Relaxed structures: amorphous SiO2/HfO2 with an oxide layer of 75% Y and 25% Ce

Each slab has the added oxide between SiO2 below and HfO2 above. Learned potentials melted, quenched and relaxed it. DFT then relaxed only its middle, for up to 12 steps.

A slab (Ce2Hf24O109Si24Y6), relaxed in r2SCAN:
165
Lattice="10.5 0 0 0 10.5 0 0 0 29" pbc="T T F"
O 3.771 7.743 5.073
O 9.585 5.311 5.176
O 9.465 2.635 5.299
O 1.26 6.575 5.35
O 9.933 0.17 5.351
O 5.697 9.625 5.353
O 1.648 9.165 5.451
O 7.476 1.032 5.714
O 9.752 8.157 5.729
O 6.062 6.858 5.844
Si 2.315 7.725 5.769
Si 10.224 6.617 5.914
Si 5.131 8.196 5.86
Si 9.016 1.282 6.067
O 4.958 1.707 6.05
Si 9.757 3.975 6.104
Si 0.182 9.459 6.067
Si 6.038 0.501 6.176
O 5.662 4.224 6.418
O 0.708 3.971 6.822
Si 4.71 3.021 6.988
O 3.136 3.356 7.016
Si 5.891 5.716 7.018
O 8.655 4.036 7.293
O 2.402 7.455 7.379
O 4.741 8.423 7.431
O 9.818 6.382 7.486
O 0.458 9.829 7.643
O 6.136 0.165 7.736
O 9.345 1.273 7.688
Si 1.774 3.389 7.887
O 4.539 5.926 7.91
O 7.151 5.95 8.007
Si 8.667 5.42 8.127
Si 3.788 7.325 8.186
O 1.317 1.88 8.318
Si 0.189 0.711 8.476
O 5.104 2.772 8.532
O 1.929 4.35 9.145
Si 6.623 10.444 9.275
O 8.187 10.084 9.548
O 7.04 1.571 9.705
O 9.088 5.197 9.672
O 3.84 7.522 9.756
Si 5.881 2.78 9.916
O 6.79 4.108 9.933
O 10.218 0.824 10.029
O 1.469 8.756 10.359
Si 8.629 1.03 10.46
Y 10.317 7.456 10.508
O 5.734 9.865 10.464
Si 8.217 4.235 10.672
Si 1.946 4.63 10.78
O 8.786 2.768 11.019
O 3.444 5.273 11.089
O 0.819 5.717 11.084
O 8.143 7.511 11.122
O 5.073 2.507 11.23
Si 4.02 6.774 11.184
O 1.82 3.241 11.549
O 5.611 6.678 11.625
Si 1.946 8.79 11.912
O 8.15 0.591 11.96
Y 3.175 1.731 12.05
Si 7.203 6.576 12.036
O 7.856 5.029 12.055
O 3.195 7.692 12.231
O 2.506 10.214 12.394
O 0.547 8.158 12.592
Ce 6.632 9.479 12.629
Ce 7.53 2.354 13.433
O 5.918 0.996 13.452
O 7.331 7.265 13.487
Y 9.594 7.56 14.143
O 5.218 9.114 14.089
O 8.791 9.608 14.127
O 3.211 1.93 14.18
O 9.335 1.733 14.48
O 7.164 3.902 14.798
Si 9.573 0.203 15.029
Hf 4.281 0.352 14.969
O 0.753 0.122 15.18
Y 4.446 7.345 15.423
O 2.983 9.114 15.408
O 8.979 5.785 15.482
O 0.423 8.092 15.676
Y 1.62 2.318 15.789
Si 7.528 5.113 15.815
O 3.039 5.889 15.798
O 6.276 6.149 15.991
Si 1.456 9.278 15.992
O 5.795 0.699 16.141
O 9.121 0.049 16.547
O 3.014 0.952 16.473
O 1.31 4.115 17.286
O 7.684 4.666 17.41
O 1.547 9.527 17.612
Hf 2.712 5.592 17.7
Y 9.775 5.922 17.679
O 4.531 7.379 17.743
O 0.855 1.634 17.983
O 7.957 2.092 17.974
O 4.609 4.812 17.97
O 1.175 6.872 18.027
O 7.991 7.232 17.98
Hf 6.169 0.975 18.064
O 4.439 2.109 18.182
Hf 6.201 6.083 18.174
Hf 9.449 0.693 18.373
Hf 2.88 0.597 18.482
O 4.734 10.086 18.552
O 7.55 10.15 18.831
O 9.772 4.386 19.24
Hf 0.984 3.228 19.364
Hf 1.089 8.308 19.447
O 9.953 9.576 19.414
Hf 7.986 3.403 19.504
Hf 4.532 3.511 19.547
O 2.636 4.391 19.518
Hf 4.326 8.398 19.544
Hf 8.194 8.409 19.553
O 6.391 4.67 19.704
O 6.212 7.451 19.892
O 2.642 9.617 19.852
O 2.628 1.914 19.995
O 9.683 1.969 20.003
O 6.269 2.061 19.97
O 2.825 7.106 19.968
O 9.813 7.154 19.972
O 0.996 3.122 21.628
O 4.502 3.121 21.622
O 8 3.122 21.625
O 1.001 8.373 21.638
O 4.503 8.374 21.638
O 8.005 8.376 21.639
O 1 0.595 21.825
O 4.501 0.594 21.824
O 8.001 0.595 21.832
O 1.002 5.847 21.826
O 4.502 5.847 21.821
O 8.001 5.849 21.826
Hf 2.751 1.711 22.108
Hf 6.251 1.71 22.11
Hf 9.75 1.713 22.114
Hf 2.752 6.964 22.119
Hf 6.252 6.965 22.118
Hf 9.752 6.965 22.12
Hf 1.001 4.375 23.212
Hf 4.501 4.374 23.206
Hf 7.999 4.374 23.21
Hf 1.001 9.629 23.221
Hf 4.5 9.628 23.221
Hf 8.001 9.627 23.225
O 2.751 0.278 23.642
O 6.247 0.275 23.646
O 9.752 0.277 23.646
O 2.752 3.082 23.577
O 6.25 3.08 23.579
O 9.747 3.082 23.585
O 2.753 5.523 23.64
O 6.249 5.521 23.639
O 9.751 5.522 23.64
O 2.751 8.335 23.592
O 6.252 8.332 23.594
O 9.754 8.334 23.595

A slab (Ce2Hf24O109Si24Y6), relaxed in r2SCAN:
165
Lattice="10.5 0 0 0 10.5 0 0 0 29" pbc="T T F"
O 0.125 0.099 5.154
O 0.422 7.996 5.211
O 2.744 9.601 5.361
O 8.546 9.056 5.457
O 8.246 1.367 5.578
Si 1.164 9.407 5.62
O 8.871 6.288 5.721
O 7.656 3.997 5.763
Si 9.131 0.048 5.861
Si 9.46 7.758 5.941
O 4.395 0.877 6.31
O 6.388 6.367 6.298
O 4.925 8.612 6.375
Si 7.702 5.45 6.497
Si 3.871 9.848 6.545
Si 7.792 2.586 6.568
O 3.899 6.18 7.018
O 3.931 3.467 7.122
Si 5.206 7.167 7.059
O 6.352 2.299 7.222
O 1.158 9.436 7.231
Si 4.771 2.083 7.354
O 9.299 10.493 7.49
O 9.624 7.905 7.577
O 8.867 2.793 7.779
Si 3.706 4.853 7.954
Si 10.282 9.322 8.037
O 7.91 5.144 8.102
O 3.472 9.816 8.133
O 5.641 7.363 8.623
O 2.251 5.004 8.652
O 4.45 1.598 8.867
Si 8.786 3.986 8.89
O 10.192 4.666 9.244
O 4.71 5.07 9.25
Si 3.947 0.167 9.421
O 1.007 6.987 9.614
O 10.328 9.304 9.642
Si 1.084 5.384 9.659
Si 5.464 6.384 9.947
O 8.235 3.316 10.233
O 5.224 10.156 10.248
O 2.622 0.164 10.381
Si 0.146 7.986 10.565
O 6.762 5.888 10.731
O 4.599 7.252 11.099
O 7.512 0.781 11.174
O 1.321 4.897 11.182
O 9.478 7.173 11.25
Si 8.329 2.166 11.414
Si 6.037 0.132 11.593
O 9.906 1.764 11.64
O 1.194 8.609 11.661
Si 2.193 9.872 11.716
Y 8.415 5.492 11.958
Si 4.741 8.229 12.407
O 6.096 9.165 12.366
O 5.32 1.25 12.467
O 3.481 9.316 12.489
O 7.825 3.115 12.599
Si 1.172 4.489 12.731
O 1.493 0.412 12.771
Si 0.444 1.69 12.875
O 1.561 2.891 12.875
O 10.179 4.605 13.336
O 2.295 5.316 13.575
Y 6.177 2.636 13.893
O 4.491 7.54 13.852
O 7.714 6.5 13.954
O 10.344 7.279 14.089
O 5.399 4.823 14.23
O 10.296 1.538 14.331
Ce 1.822 7.3 14.686
O 4.203 2.4 14.885
Si 6.738 5.447 14.883
Si 8.929 7.338 14.897
Ce 2.769 0.914 15.005
O 7.068 1.003 15.145
O 7.6 4.133 15.227
Y 3.374 4.363 15.32
O 8.681 8.857 15.254
O 4.648 10.309 15.447
Y 9.837 4.101 15.713
O 1.966 9.46 15.802
Y 9.206 0.428 15.859
O 1.173 5.572 15.95
Y 4.943 8.048 15.918
O 1.867 2.648 16.002
O 8.995 6.256 16.129
Si 5.994 0.372 16.155
O 6.376 6.374 16.18
O 3.343 6.514 16.2
O 8.903 2.387 16.712
O 6.547 9.455 16.75
O 5.829 1.373 17.446
O 0.62 0.711 17.664
O 3.221 0.842 17.817
O 3.38 4.153 17.753
Hf 1.974 5.859 17.821
Hf 7.689 6.103 17.827
O 3.791 8.507 17.764
O 0.782 4.18 17.9
O 1.137 7.725 17.89
O 8.756 4.416 17.961
Hf 2.015 9.582 18.013
O 8.347 0.497 18.128
Hf 1.907 2.459 18.077
Hf 7.475 2.694 18.133
O 8.81 7.866 18.082
O 6.28 4.522 18.275
Hf 7.397 9.237 18.574
O 6.287 7.391 18.701
Hf 9.927 0.73 19.444
Hf 4.629 0.91 19.368
Hf 4.647 4.177 19.386
Hf 10.024 4.294 19.529
Hf 10.194 7.711 19.527
Hf 4.565 8.004 19.493
O 0.775 5.961 19.636
O 0.635 9.556 19.585
O 5.793 9.765 19.643
O 0.585 2.426 19.658
O 5.83 2.481 19.664
O 3.662 6.097 19.673
O 3.284 2.576 19.833
O 8.573 2.579 19.858
O 8.665 6.049 19.919
O 3.244 9.636 19.927
O 8.696 9.503 20.084
O 4.508 0.818 21.585
O 9.76 0.82 21.597
O 4.508 4.325 21.59
O 9.759 4.322 21.598
O 4.508 7.818 21.587
O 9.761 7.817 21.597
O 1.981 0.818 21.783
O 7.233 0.82 21.787
O 1.979 4.322 21.777
O 7.234 4.32 21.787
O 1.978 7.816 21.783
O 7.232 7.82 21.789
Hf 3.097 2.571 22.065
Hf 8.35 2.569 22.077
Hf 3.099 6.07 22.07
Hf 8.35 6.071 22.081
Hf 3.096 9.568 22.067
Hf 8.348 9.57 22.079
Hf 0.516 0.818 23.178
Hf 5.758 0.818 23.171
Hf 0.516 4.319 23.178
Hf 5.762 4.32 23.174
Hf 0.513 7.817 23.181
Hf 5.758 7.819 23.175
O 4.465 2.571 23.539
O 4.464 6.078 23.548
O 4.465 9.571 23.54
O 1.663 2.572 23.594
O 6.907 2.569 23.599
O 9.72 2.57 23.552
O 1.662 6.065 23.601
O 6.906 6.068 23.603
O 9.718 6.075 23.557
O 1.663 9.566 23.6
O 6.907 9.57 23.603
O 9.721 9.571 23.55

A slab (Ce2Hf24O109Si24Y6), relaxed in r2SCAN:
165
Lattice="10.5 0 0 0 10.5 0 0 0 29" pbc="T T F"
O 7.008 1.477 5.103
O 7.602 4.289 5.136
O 7.91 9.407 5.188
O 3.692 1.853 5.303
O 3.615 4.779 5.403
O 8.846 6.849 5.361
O 2.352 7.379 5.478
O 5.194 10.15 5.507
O 0.074 8.82 5.711
Si 6.789 10.482 5.747
O 2.514 9.981 5.805
Si 7.038 2.917 5.872
Si 9.007 8.393 5.914
Si 7.943 5.652 6.008
Si 3.836 0.393 6.057
Si 3.943 3.288 6.057
Si 2.973 6.073 6.226
Si 1.629 8.667 6.199
O 6.534 6.389 6.32
O 5.534 3.272 6.413
O 8.116 2.613 7.038
O 1.665 5.462 6.977
O 4.109 6.675 7.232
O 2.869 3.189 7.287
O 8.678 5.124 7.372
O 6.96 10.434 7.368
O 8.649 8.45 7.512
O 0.127 3.354 7.591
O 3.984 0.674 7.662
Si 5.672 6.67 7.651
Si 1.584 4.051 7.755
O 1.655 8.47 7.825
Si 9.042 3.619 7.886
O 6.181 8.06 8.347
Si 7.398 9.168 8.288
O 5.913 5.393 8.62
Si 3.417 0.644 9.175
O 2.092 1.568 9.348
O 8.788 3.442 9.446
O 1.784 4.177 9.38
Si 1.847 8.513 9.423
O 2.959 9.678 9.683
O 7.714 9.759 9.735
O 0.355 8.709 10.042
O 4.602 1.288 10.091
O 2.427 7.184 10.155
Si 1.816 2.842 10.312
Si 5.847 5.309 10.253
O 5.412 3.788 10.612
Si 9.3 2.848 10.84
O 4.799 6.404 10.797
O 7.262 5.683 10.921
O 0.386 2.623 11.011
O 8.578 1.429 11.091
Si 4.583 2.518 11.15
Si 8.027 10.389 11.191
O 3.011 2.886 11.414
Si 3.344 6.737 11.421
O 9.558 6.775 11.468
Si 10.2 8.28 11.478
O 9.003 4.051 11.914
O 9.084 9.387 11.867
Si 8.471 5.666 11.999
O 6.686 10.438 12.096
O 2.882 5.524 12.372
O 5.18 2.06 12.582
O 3.44 7.94 12.561
O 0.865 8.402 12.561
Si 6.281 0.992 13.264
Si 2.24 8.868 13.292
O 2.64 10.384 13.258
O 8.131 5.813 13.54
O 7.578 1.702 13.893
Ce 9.475 3.228 14.262
O 0.433 1.665 14.405
Y 3.347 1.492 14.54
Ce 3.338 6.092 14.461
O 5.416 0.524 14.552
O 0.592 4.685 14.634
O 2.057 8.117 14.753
O 5.223 6.253 14.985
O 7.738 3.79 15.484
Y 7.381 5.87 15.598
O 4.593 2.97 15.864
Y 6.481 1.994 15.988
O 2.592 0.339 16.196
O 10.354 9.817 16.208
Hf 0.766 1.184 16.317
O 2.154 2.933 16.308
O 9.556 6.7 16.322
O 10.049 2.987 16.434
Hf 0.649 8.023 16.402
O 2.318 6.104 16.452
Hf 0.966 4.512 16.568
O 7.677 1.37 17.719
Hf 3.763 3.057 17.797
O 2.116 8.252 17.843
O 5.069 1.361 17.899
O 7.581 5.019 17.917
O 7.526 8.134 17.948
O 4.813 4.936 17.969
O 4.743 8.155 18.104
O 10.388 1.181 18.206
O 10.282 4.986 18.235
Y 8.819 10.01 18.212
Y 3.516 10.113 18.158
O 10.178 8.175 18.284
Y 8.904 3.096 18.361
Hf 3.486 6.55 18.356
O 2.307 4.457 18.472
Hf 8.757 6.598 18.499
O 2.494 1.706 18.674
Hf 6.138 1.312 19.624
Hf 6.1 4.818 19.57
Hf 6.14 8.322 19.569
O 7.207 10.077 19.677
O 7.202 3.079 19.755
O 2.063 6.636 19.818
Hf 0.972 8.35 19.807
O 2.074 9.958 19.805
Hf 1.017 1.164 19.868
Hf 0.96 4.931 19.886
O 7.203 6.561 19.906
O 4.695 3.092 19.963
O 10.484 3.065 20.12
O 4.691 6.487 20.071
O 10.08 10.037 20.15
O 4.786 10.108 20.07
O 10.034 6.51 20.174
O 3.009 1.312 21.73
O 8.259 1.294 21.73
O 3.01 4.806 21.724
O 8.259 4.795 21.724
O 3.009 8.314 21.727
O 8.259 8.298 21.728
O 0.288 1.305 21.926
O 5.538 1.303 21.923
O 0.288 4.802 21.925
O 5.538 4.803 21.919
O 0.286 8.307 21.927
O 5.538 8.306 21.922
Hf 4.423 3.053 22.209
Hf 9.674 3.052 22.211
Hf 4.426 6.554 22.205
Hf 9.676 6.552 22.21
Hf 4.422 10.055 22.212
Hf 9.672 10.055 22.214
Hf 1.759 1.307 23.317
Hf 7.008 1.298 23.314
Hf 1.764 4.805 23.312
Hf 7.011 4.798 23.309
Hf 1.761 8.308 23.314
Hf 7.009 8.298 23.312
O 8.303 3.046 23.682
O 0.613 3.057 23.742
O 3.057 3.061 23.685
O 5.862 3.051 23.737
O 8.308 6.542 23.683
O 0.619 6.557 23.737
O 3.059 6.558 23.678
O 5.866 6.551 23.733
O 8.303 10.043 23.688
O 0.612 10.06 23.743
O 3.054 10.059 23.687
O 5.861 10.051 23.74

A slab (Ce2Hf24O109Si24Y6), relaxed in r2SCAN:
165
Lattice="10.5 0 0 0 10.5 0 0 0 29" pbc="T T F"
O 0.666 5.363 5.15
O 9.705 2.914 5.231
O 2.442 7.147 5.519
O 4.953 0.424 5.59
O 10.183 0.298 5.659
O 7.594 1.298 5.67
O 0.193 8.203 5.756
O 2.316 9.972 5.756
Si 9.18 1.547 6.008
Si 10.303 4.247 5.965
O 4.221 5.457 5.998
Si 0.956 6.766 5.973
O 5.508 2.968 6.125
O 4.506 8.368 6.218
Si 0.749 9.684 6.222
Si 6.073 1.426 6.272
O 6.653 5.391 6.263
Si 3.874 9.891 6.293
O 9.153 5.271 6.424
Si 3.725 6.947 6.455
Si 5.353 4.503 6.642
O 0.578 3.699 7.286
Si 7.882 5.614 7.268
O 9.308 1.839 7.607
O 0.909 6.389 7.572
O 6.154 0.969 7.838
O 7.91 7.113 7.919
O 0.769 9.697 7.855
O 3.804 10.355 7.857
O 3.369 6.848 8.052
O 5.13 4.514 8.263
Si 10.492 2.656 8.382
O 7.689 4.542 8.49
Si 4.909 0.551 8.807
O 1.204 1.643 8.76
Si 2.011 6.292 8.758
Si 1.088 0.079 9.215
O 2.183 4.823 9.403
Si 6.288 4.757 9.374
Si 7.884 7.081 9.571
O 4.345 1.796 9.674
O 9.707 2.754 9.828
O 5.575 9.941 9.79
O 1.564 7.305 9.948
O 6.505 6.264 9.968
O 9.168 6.229 10.098
O 2.344 10.083 10.144
O 10.273 0.111 10.183
O 7.803 0.79 10.154
O 7.796 8.561 10.217
Si 6.999 9.942 10.54
Si 9.283 1.346 10.59
O 5.803 3.834 10.597
Si 4.609 2.752 10.964
Si 2.086 4.602 11.012
O 3.158 3.447 11.387
O 0.484 4.501 11.388
Si 9.743 5.634 11.531
Si 1.556 7.227 11.578
Si 2.586 10.022 11.789
O 2.547 5.933 11.852
O 0.049 6.948 12.099
O 9.197 1.573 12.182
O 5.245 2.015 12.222
O 6.769 10.043 12.164
O 1.994 8.572 12.301
O 4.141 9.86 12.277
O 1.789 0.724 12.429
O 8.504 5.263 12.454
Si 5.487 9.67 13.161
Ce 7.066 1.943 13.401
Y 0.245 1.145 13.821
O 5.805 8.205 13.784
Y 7.546 6.562 13.934
O 5.655 0.203 14.424
O 1.204 6.044 14.428
O 10.407 3.32 14.477
Ce 1.923 4.149 14.664
O 8.548 1.562 14.822
O 2.051 2.064 15.023
O 5.951 2.916 15.002
O 9.213 7.337 15.05
O 0.868 9.827 15.142
O 7.898 4.749 15.382
O 4.148 5.221 15.379
Hf 0.802 7.82 15.368
O 6.565 6.686 15.945
Hf 9.18 3.233 16.057
O 2.743 7.442 16.128
Y 5.479 8.652 16.116
Hf 5.989 4.661 16.42
Hf 5.701 1.459 16.524
Si 3.263 5.95 16.568
Y 1.858 0.688 16.699
O 4.029 0.232 16.843
O 2.025 4.929 16.911
Hf 8.696 6.509 16.886
O 6.739 10.248 16.869
O 9.939 4.887 17.004
O 7.424 2.652 17.07
O 0.067 7.708 17.196
O 4.691 3.212 17.266
O 0.242 2.345 17.424
O 4.338 5.866 17.789
O 4.388 8.491 18.009
O 7.359 5.2 18.08
O 7.651 7.885 18.067
O 0.652 10.286 18.412
Hf 0.667 4.998 18.688
O 5.55 1.333 18.77
Y 7.62 10.028 18.867
O 2.747 1.345 18.968
Hf 4.16 10.278 18.958
O 1.886 6.603 19.135
Hf 0.553 8.313 19.139
Hf 4.043 2.984 19.159
Y 7.618 3.061 19.18
O 9.679 6.395 19.15
O 8.905 1.223 19.345
Hf 0.286 1.647 19.315
Hf 3.903 7.163 19.384
Hf 7.542 6.668 19.616
O 9.737 3.739 19.689
O 2.255 3.91 19.683
O 2.569 9.03 19.784
O 5.71 3.821 19.874
O 5.682 6.514 19.944
O 9.322 8.995 19.87
O 5.782 9.418 19.885
O 0.587 2.568 21.434
O 4.09 2.566 21.429
O 7.589 2.57 21.429
O 0.596 7.819 21.416
O 4.09 7.817 21.427
O 7.589 7.819 21.42
O 0.595 5.093 21.618
O 4.093 5.093 21.619
O 7.593 5.097 21.617
O 0.594 10.348 21.613
O 4.095 10.344 21.625
O 7.591 10.347 21.62
Hf 2.344 3.978 21.913
Hf 5.843 3.979 21.908
Hf 9.342 3.982 21.913
Hf 2.342 9.23 21.905
Hf 5.843 9.231 21.91
Hf 9.343 9.234 21.899
Hf 0.592 1.313 23.014
Hf 4.093 1.316 23.015
Hf 7.593 1.318 23.013
Hf 0.596 6.57 23.002
Hf 4.094 6.564 23.009
Hf 7.594 6.569 23.005
O 2.339 0.168 23.433
O 5.845 0.168 23.441
O 9.345 0.17 23.43
O 2.342 2.61 23.389
O 5.84 2.61 23.384
O 9.336 2.614 23.39
O 2.345 5.42 23.434
O 5.844 5.418 23.433
O 9.345 5.425 23.432
O 2.337 7.862 23.38
O 5.846 7.859 23.382
O 9.344 7.865 23.369

A slab (Ce2Hf24O109Si24Y6), relaxed in r2SCAN:
165
Lattice="10.5 0 0 0 10.5 0 0 0 30" pbc="T T F"
O 9.567 7.525 5.435
O 6.724 8.22 5.414
O 1.742 6.793 5.891
O 4.538 7.1 5.935
Si 8.147 7.855 6.203
Si 0.199 6.823 6.413
Si 5.357 8.448 6.352
O 7.968 3.675 6.584
O 10.166 5.298 6.663
Si 3.17 6.574 6.663
O 4.016 9.436 6.694
O 6.979 1.038 6.876
O 5.403 3.307 6.864
O 3.407 5.007 6.915
O 7.877 6.436 7.048
O 8.493 9.266 6.985
Si 6.842 2.643 7.212
Si 8.683 5.002 7.269
O 6.141 8.973 7.709
Si 7.304 10.127 7.697
Si 4.506 4.257 7.83
O 0.11 7.643 7.815
O 3.148 7.397 8.068
Si 3.329 9.028 8.142
O 1.824 9.548 8.392
O 5.345 5.358 8.744
O 6.963 2.756 8.821
O 3.683 3.305 8.841
O 8.854 4.557 8.842
Si 0.592 8.653 8.979
O 7.638 0.006 9.223
O 9.391 1.949 9.469
O 4.172 9.455 9.458
O 10.077 9.801 9.462
Si 8.345 3.207 9.595
Si 9.017 0.396 9.957
Si 5.237 5.807 10.258
O 1.043 7.873 10.327
Si 3.612 3.218 10.47
O 4.601 7.23 10.684
Si 4.791 8.844 10.818
O 2.057 3.219 10.924
O 6.669 5.799 10.946
O 4.25 4.709 10.969
O 8.072 3.575 11.133
O 6.301 9.257 11.075
O 4.411 2.085 11.232
O 0.99 5.531 11.391
O 8.627 0.136 11.504
Si 1.036 7.091 11.748
Si 7.529 4.851 11.97
Si 1.442 4.15 12.11
O 3.94 9.347 12.195
Si 7.406 9.776 12.209
O 8.653 5.825 12.532
O 2.478 7.259 12.524
O 0.098 3.481 12.716
O 10.425 7.629 12.77
O 7.971 8.418 12.856
Y 4.669 1.013 13.047
O 6.464 4.363 13.08
O 6.594 0.239 13.184
O 2.606 4.392 13.241
Y 4.512 5.466 13.2
Si 8.948 7.216 13.367
Si 3.344 8.312 13.397
O 4.557 7.501 14.056
Si 10.363 3.668 14.324
O 2.477 9.086 14.487
O 4.934 2.069 14.818
O 8.836 3.637 14.849
O 0.389 5.168 14.787
O 8.75 6.942 14.913
O 1.012 2.7 14.96
Y 6.619 3.46 15.152
O 4.802 4.967 15.222
Ce 2.339 4.574 15.736
O 2.733 0.538 16.059
Si 2.344 9.448 16.114
Y 9.127 5.433 16.406
O 9.598 1.012 16.624
O 6.931 1.699 16.646
O 3.012 6.292 16.635
Ce 5.053 6.87 16.615
O 0.884 9.201 16.759
Y 4.667 1.338 16.867
Y 1.072 1.689 16.876
O 7.077 4.646 16.959
O 6.654 8.173 16.96
O 3.616 8.867 16.962
O 3.214 3.096 17.103
O 0.197 3.991 17.17
Si 8.297 1.372 17.418
O 8.607 2.6 18.54
O 8.096 0.182 18.563
O 5.238 2.615 18.73
O 8.854 8.092 18.709
O 5.152 10.417 18.732
O 5.077 5.165 18.755
O 8.815 5.236 18.834
O 5.082 7.802 18.847
Hf 6.914 8.912 18.825
Hf 0.206 8.993 18.831
O 1.821 10.462 18.813
O 1.572 2.558 18.932
Hf 6.869 3.98 18.941
O 1.822 7.842 18.851
O 1.76 5.055 18.99
Hf 3.412 3.747 19.13
Hf 10.481 3.9 19.182
Hf 3.47 9.031 19.172
Hf 8.795 6.602 20.34
Hf 1.629 1.184 20.403
Hf 5.261 1.195 20.359
Hf 8.582 1.195 20.395
Hf 5.183 6.424 20.391
Hf 1.757 6.47 20.404
O 6.986 7.571 20.397
O 3.464 2.288 20.535
O 6.967 2.393 20.501
O 0.033 7.629 20.498
O 10.364 10.291 20.542
O 10.275 2.343 20.584
O 6.9 5.056 20.71
O 3.476 7.593 20.701
O 3.518 5.028 20.838
O 3.465 10.294 20.824
O 6.926 10.297 20.808
O 10.445 5.124 20.854
O 1.686 0.932 22.481
O 5.198 0.933 22.478
O 8.691 0.939 22.479
O 1.695 6.182 22.474
O 5.19 6.184 22.476
O 8.69 6.187 22.473
O 1.692 3.652 22.669
O 5.191 3.655 22.666
O 8.691 3.659 22.674
O 1.689 8.905 22.671
O 5.19 8.906 22.675
O 8.69 8.91 22.67
Hf 3.441 4.771 22.957
Hf 6.94 4.773 22.956
Hf 10.442 4.771 22.956
Hf 3.44 10.019 22.961
Hf 6.94 10.025 22.963
Hf 10.44 10.024 22.962
Hf 1.69 2.186 24.064
Hf 5.192 2.187 24.061
Hf 8.691 2.187 24.065
Hf 1.689 7.432 24.059
Hf 5.189 7.434 24.062
Hf 8.689 7.437 24.058
O 3.443 0.89 24.431
O 6.945 0.892 24.439
O 10.438 0.891 24.439
O 3.441 6.138 24.431
O 6.939 6.141 24.43
O 10.443 6.14 24.428
O 3.441 3.332 24.487
O 6.938 3.335 24.485
O 10.442 3.334 24.488
O 3.437 8.581 24.49
O 6.94 8.583 24.488
O 10.438 8.582 24.486

A slab (Ce2Hf24O109Si24Y6), relaxed in r2SCAN:
165
Lattice="10.5 0 0 0 10.5 0 0 0 29" pbc="T T F"
O 8.241 4.316 5.036
O 5.349 4.508 5.168
O 0.232 5.026 5.155
O 10.277 2.437 5.558
O 2.716 5.594 5.569
O 0.695 7.567 5.626
Si 9.689 3.949 5.742
O 0.072 10.287 5.804
Si 6.854 4.629 5.851
O 8.18 1.117 5.998
Si 1.188 6.043 5.973
O 2.595 9.152 5.985
Si 3.985 4.705 6.094
O 5.634 1.477 6.218
O 3.477 3.138 6.333
Si 0.996 9.025 6.292
Si 9.772 1.103 6.356
O 6.851 6.189 6.361
O 5.046 8.304 6.797
Si 7.044 1.832 6.913
Si 4.295 1.884 7.03
O 6.988 3.467 7.002
Si 3.743 9.258 7.134
O 3.729 0.395 7.347
O 4.532 5.652 7.345
Si 5.669 6.847 7.3
O 9.613 4.097 7.369
O 0.929 5.877 7.584
O 0.747 9.041 7.903
O 9.845 1.242 8.007
O 7.288 1.22 8.409
O 4.702 2.615 8.414
Si 10.188 5.199 8.407
O 3.22 8.6 8.527
O 8.946 6.193 8.692
O 6.398 7.083 8.725
Si 8.626 0.401 8.91
O 8.381 9.186 8.888
Si 8.02 7.517 9.215
Si 1.726 8.839 9.21
O 2.441 3.182 9.681
O 0.243 4.723 9.806
Si 4.014 2.78 9.884
O 1.938 10.281 9.979
O 1.071 7.782 10.205
O 8.757 0.851 10.495
Si 1.245 3.75 10.628
O 4.026 1.34 10.671
O 4.798 3.937 10.687
O 8.217 3.528 10.784
O 8.15 7.163 10.784
Y 6.769 5.15 10.874
Si 3.126 0.041 11.053
O 0.27 2.531 11.076
O 5.096 6.726 11.084
O 4.01 9.204 11.184
Si 9.167 2.337 11.275
O 1.823 4.594 11.848
Y 10.271 7.394 11.921
Si 4.985 8.119 11.926
O 6.358 8.857 12.215
Y 3.807 5.346 12.272
O 2.433 0.297 12.511
Y 7.484 0.071 12.6
O 8.958 1.955 12.833
O 6.012 4.831 12.928
O 9.229 9.148 12.954
O 1.402 8.303 13.196
O 4.191 7.502 13.256
O 9.667 6.084 13.572
Si 1.859 9.765 13.604
O 5.918 0.722 13.873
O 0.567 0.048 14.347
Si 6.509 4.631 14.439
O 3.111 5.105 14.382
Si 9.709 9.63 14.407
Y 10.069 3.191 14.57
O 8.033 4.128 14.587
O 8.486 0.142 14.867
O 2.865 9.74 14.91
O 1.838 2.45 15.287
O 6.464 6.043 15.331
Ce 3.345 7.181 15.295
Si 5.645 0.543 15.407
O 5.473 3.763 15.359
Ce 8.88 6.283 15.449
O 9.733 8.549 15.578
Hf 3.483 3.709 15.754
O 4.377 1.492 15.916
O 10.287 4.775 16.081
O 5.523 9.572 16.074
Hf 2.457 0.752 16.166
O 1.446 7.283 16.158
Si 8.344 0.889 16.317
O 6.79 1.302 16.389
O 9.444 2.074 16.396
O 3.834 5.276 16.925
Hf 5.955 5.123 17.289
O 3.731 7.77 17.329
Hf 0.448 8.411 17.345
O 0.991 10.486 17.356
O 7.938 5.325 17.498
O 8.833 0.014 17.596
O 3.103 2.712 17.646
O 9.697 7.018 17.786
O 3.608 10.481 17.834
Hf 5.272 8.9 18.015
Hf 4.963 1.735 18.21
O 5.889 3.416 18.217
Hf 10.265 5.072 18.184
O 7.178 8.566 18.32
Hf 10.352 1.44 18.377
O 0.543 3.247 18.425
O 5.556 6.586 18.61
O 1.645 5.455 18.816
O 6.039 0.205 18.942
O 1.643 8.362 18.993
Hf 3.285 6.636 19.102
Y 7.892 6.766 19.346
Hf 2.401 3.355 19.472
Hf 2.515 10.096 19.498
Hf 7.928 10.11 19.478
O 1.401 1.269 19.634
O 9.089 1.286 19.839
O 4.087 8.599 19.831
O 3.906 1.707 19.898
O 3.815 4.839 19.89
O 9.324 5.124 19.882
O 9.143 8.602 19.944
O 2.715 3.249 21.556
O 7.964 3.243 21.557
O 2.714 6.744 21.556
O 7.963 6.747 21.556
O 2.713 10.243 21.555
O 7.963 10.245 21.557
O 5.243 3.244 21.754
O 10.494 3.244 21.752
O 5.243 6.746 21.751
O 10.492 6.74 21.753
O 5.244 10.245 21.753
O 10.49 10.243 21.753
Hf 4.131 1.494 22.037
Hf 9.379 1.494 22.039
Hf 4.129 4.995 22.039
Hf 9.379 4.992 22.039
Hf 4.129 8.495 22.038
Hf 9.378 8.491 22.038
Hf 1.467 3.244 23.142
Hf 6.716 3.244 23.143
Hf 1.466 6.741 23.142
Hf 6.715 6.745 23.141
Hf 1.465 10.242 23.14
Hf 6.717 10.244 23.144
O 2.763 1.496 23.508
O 8.014 1.497 23.514
O 2.763 4.997 23.515
O 8.011 4.995 23.511
O 2.764 8.494 23.513
O 8.014 8.494 23.515
O 0.322 1.494 23.565
O 5.571 1.494 23.568
O 0.32 4.992 23.569
O 5.569 4.996 23.566
O 0.322 8.492 23.563
O 5.572 8.497 23.565
